Relaxed structures: Im-3m Li(110) on P-3m1 Ti2O(01-11)

13 cells of Li(110) on 7 of Ti2O(01-11), with [1-15] along [5-4-13]; the film is strained by +1.6% and −0.2% in the plane and −0.8% along its normal. The learned potential PET-MAD placed the film on the substrate, for up to three pairs of terminations. DFT then relaxed up to 6 Å on each side of the interface, with the rest of the substrate held and the rest of the film rigid, and the same atoms of each slab alone.

The interface (Li65O42Ti84), relaxed in r2SCAN+rVV10:
191
Lattice="-7.3703 5.4488 0 -5.8963 -10.8976 0 0 0 38.4" pbc="T T F"
O -5.893 -10.24 7.648
O -10.315 -4.791 7.648
O -7.367 -4.791 7.648
O -4.419 -4.791 7.648
O -8.841 0.658 7.648
O -5.893 0.658 7.648
O -2.945 0.658 7.648
Ti -7.366 -8.825 7.738
Ti -11.788 -3.376 7.738
Ti -8.84 -3.376 7.738
Ti -5.892 -3.376 7.738
Ti -2.944 -3.376 7.738
Ti -7.366 2.073 7.738
Ti -4.418 2.073 7.738
Ti -11.795 -6.309 7.983
Ti -8.847 -6.309 7.983
Ti -5.899 -6.309 7.983
Ti -10.321 -0.86 7.983
Ti -7.373 -0.86 7.983
Ti -4.425 -0.86 7.983
Ti -1.477 -0.86 7.983
Ti -5.895 -10.054 9.881
Ti -10.318 -4.605 9.881
Ti -7.369 -4.605 9.881
Ti -4.421 -4.605 9.881
Ti -8.844 0.844 9.881
Ti -5.895 0.844 9.881
Ti -2.947 0.844 9.881
O -11.794 -6.129 10.046
O -8.846 -6.129 10.046
O -5.898 -6.129 10.046
O -10.32 -0.68 10.046
O -7.372 -0.68 10.046
O -4.424 -0.68 10.046
O -1.476 -0.68 10.046
Ti -7.374 -7.637 10.175
Ti -4.426 -7.637 10.175
Ti -8.848 -2.188 10.175
Ti -5.9 -2.188 10.175
Ti -2.952 -2.188 10.175
Ti -7.374 3.261 10.175
Ti -4.426 3.261 10.175
Ti -11.792 -5.771 12.137
Ti -8.844 -5.771 12.137
Ti -5.896 -5.771 12.137
Ti -10.318 -0.322 12.137
Ti -7.37 -0.322 12.137
Ti -4.422 -0.322 12.137
Ti -1.474 -0.322 12.137
O -10.318 -7.309 12.27
O -7.37 -7.309 12.27
O -4.422 -7.309 12.27
O -8.844 -1.86 12.27
O -5.896 -1.86 12.27
O -2.948 -1.86 12.27
O -7.37 3.589 12.27
Ti -5.896 -8.853 12.414
Ti -10.318 -3.404 12.414
Ti -7.37 -3.404 12.414
Ti -4.422 -3.404 12.414
Ti -8.844 2.044 12.414
Ti -5.896 2.044 12.414
Ti -2.948 2.044 12.414
Ti -10.318 -6.96 14.382
Ti -7.37 -6.96 14.382
Ti -4.422 -6.96 14.382
Ti -8.844 -1.512 14.382
Ti -5.896 -1.512 14.382
Ti -2.948 -1.512 14.382
Ti -7.37 3.937 14.382
O -8.844 -8.499 14.531
O -5.895 -8.5 14.528
O -10.317 -3.052 14.527
O -4.421 -3.052 14.524
O -7.37 -3.05 14.528
O -8.842 2.399 14.531
O -5.896 2.398 14.532
Ti -11.793 -4.587 14.664
Ti -8.845 -4.588 14.665
Ti -5.899 -4.585 14.658
Ti -2.946 -4.584 14.661
Ti -7.37 0.862 14.667
Ti -4.424 0.863 14.666
Ti -1.476 0.864 14.664
Ti -8.846 -8.15 16.642
Ti -5.894 -8.156 16.635
Ti -10.31 -2.709 16.631
Ti -7.364 -2.7 16.638
Ti -4.415 -2.7 16.625
Ti -1.473 -2.702 16.645
Ti -5.897 2.746 16.644
O -7.371 -9.695 16.769
O -5.888 -4.251 16.753
O -2.95 -4.251 16.77
O -11.789 -4.248 16.772
O -8.839 -4.247 16.768
O -7.37 1.202 16.775
O -4.423 1.2 16.776
Ti -10.315 -5.761 16.919
Ti -7.369 -5.759 16.921
Ti -4.421 -5.79 16.883
Ti -8.844 -0.307 16.921
Ti -5.899 -0.314 16.921
Ti -2.949 -0.31 16.913
Ti -7.369 5.135 16.913
Ti -7.374 -9.481 18.837
Ti -11.805 -4.005 18.841
Ti -8.841 -4.032 18.837
Ti -5.895 -4.049 18.803
Ti -2.976 -4.034 18.84
Ti -7.386 1.402 18.85
Ti -4.438 1.422 18.852
O -4.41 -5.547 18.955
Ti -8.813 -7.004 19.122
Ti -5.851 -7.011 19.131
O -7.332 -5.554 19.105
O -10.31 -5.535 19.07
Ti -10.306 -1.561 19.107
Ti -7.36 -1.571 19.126
Ti -4.394 -1.576 19.103
Ti -1.449 -1.559 19.115
O -8.857 -0.099 19.108
O -5.881 -0.12 19.085
O -2.941 -0.098 19.072
Ti -5.866 3.883 19.119
O -7.349 5.348 19.066
Li -10.325 -5.294 21.031
Li -2.957 0.123 21.046
Li -13.23 -5.446 21.053
Li -7.343 -5.419 21.079
Li -5.861 -0.05 21.064
Li -8.861 0.082 21.082
Li -6.89 -8.34 21.42
Li -5.118 -3.069 21.367
Li -8.229 -2.798 21.445
Li -11.324 -2.652 21.421
Li -2.236 -2.67 21.448
Li -6.748 2.572 21.404
Li -3.908 2.754 21.428
Li -5.705 -6.327 23.437
Li -8.988 -5.174 23.541
Li -3.307 -4.764 23.47
Li -7.321 -0.509 23.502
Li -1.514 -0.134 23.524
Li -11.537 -6.701 23.553
Li -4.057 -1.632 23.61
Li -12.348 -3.905 23.73
Li -4.847 1.169 23.67
Li -8.213 -8.04 23.838
Li -6.566 -3.445 23.821
Li -9.784 -2.169 23.795
Li -8.138 2.339 23.848
Li -6.586 -8.677 26.12
Li -9.874 -7.42 26.12
Li -4.091 -7.001 26.12
Li -7.38 -5.743 26.12
Li -10.668 -4.486 26.12
Li -4.885 -4.067 26.12
Li -8.174 -2.809 26.12
Li -2.391 -2.39 26.12
Li -5.679 -1.133 26.12
Li -8.967 0.125 26.12
Li -3.184 0.544 26.12
Li -6.473 1.801 26.12
Li -7.266 4.735 26.12
Li -8.235 -8.056 28.521
Li -5.74 -6.379 28.521
Li -9.028 -5.122 28.521
Li -3.245 -4.702 28.521
Li -12.317 -3.864 28.521
Li -6.534 -3.445 28.521
Li -9.822 -2.187 28.521
Li -4.039 -1.768 28.521
Li -7.327 -0.511 28.521
Li -1.545 -0.092 28.521
Li -4.833 1.166 28.521
Li -8.121 2.423 28.521
Li -5.627 4.1 28.521
Li -6.595 -8.677 30.87
Li -9.883 -7.419 30.87
Li -4.1 -7 30.87
Li -7.388 -5.742 30.87
Li -10.677 -4.485 30.87
Li -4.894 -4.066 30.87
Li -8.182 -2.808 30.87
Li -2.399 -2.389 30.87
Li -5.688 -1.132 30.87
Li -8.976 0.125 30.87
Li -3.193 0.545 30.87
Li -6.481 1.802 30.87
Li -7.275 4.736 30.87

The strained slab of Im-3m Li(110) alone (Li65), relaxed in r2SCAN+rVV10:
65
Lattice="-7.3703 5.4488 0 -5.8963 -10.8976 0 0 0 23.04" pbc="T T F"
Li -6.557 -8.676 6.773
Li -9.846 -7.418 6.773
Li -4.063 -6.999 6.773
Li -7.351 -5.742 6.773
Li -10.639 -4.484 6.773
Li -4.856 -4.065 6.773
Li -8.145 -2.808 6.773
Li -2.362 -2.389 6.773
Li -5.65 -1.131 6.773
Li -8.939 0.126 6.773
Li -3.156 0.545 6.773
Li -6.444 1.803 6.773
Li -7.238 4.737 6.773
Li -8.196 -8.052 9.12
Li -5.701 -6.376 9.12
Li -8.99 -5.119 9.12
Li -3.207 -4.699 9.12
Li -12.278 -3.861 9.12
Li -6.495 -3.442 9.12
Li -9.783 -2.184 9.12
Li -4.001 -1.765 9.12
Li -7.289 -0.508 9.12
Li -1.506 -0.089 9.12
Li -4.794 1.169 9.12
Li -8.082 2.426 9.12
Li -5.588 4.103 9.12
Li -6.548 -8.677 11.517
Li -9.837 -7.42 11.517
Li -4.054 -7.001 11.517
Li -7.342 -5.743 11.517
Li -10.63 -4.486 11.517
Li -4.848 -4.067 11.517
Li -8.136 -2.809 11.517
Li -2.353 -2.39 11.517
Li -5.641 -1.133 11.517
Li -8.93 0.125 11.517
Li -3.147 0.544 11.517
Li -6.435 1.801 11.517
Li -7.229 4.735 11.517
Li -8.197 -8.056 13.918
Li -5.702 -6.379 13.918
Li -8.991 -5.122 13.918
Li -3.208 -4.702 13.918
Li -12.279 -3.864 13.918
Li -6.496 -3.445 13.918
Li -9.784 -2.188 13.918
Li -4.002 -1.768 13.918
Li -7.29 -0.511 13.918
Li -1.507 -0.092 13.918
Li -4.795 1.166 13.918
Li -8.084 2.423 13.918
Li -5.589 4.099 13.918
Li -6.557 -8.677 16.267
Li -9.845 -7.419 16.267
Li -4.063 -7 16.267
Li -7.351 -5.743 16.267
Li -10.639 -4.485 16.267
Li -4.856 -4.066 16.267
Li -8.145 -2.809 16.267
Li -2.362 -2.389 16.267
Li -5.65 -1.132 16.267
Li -8.938 0.125 16.267
Li -3.155 0.545 16.267
Li -6.444 1.802 16.267
Li -7.238 4.736 16.267
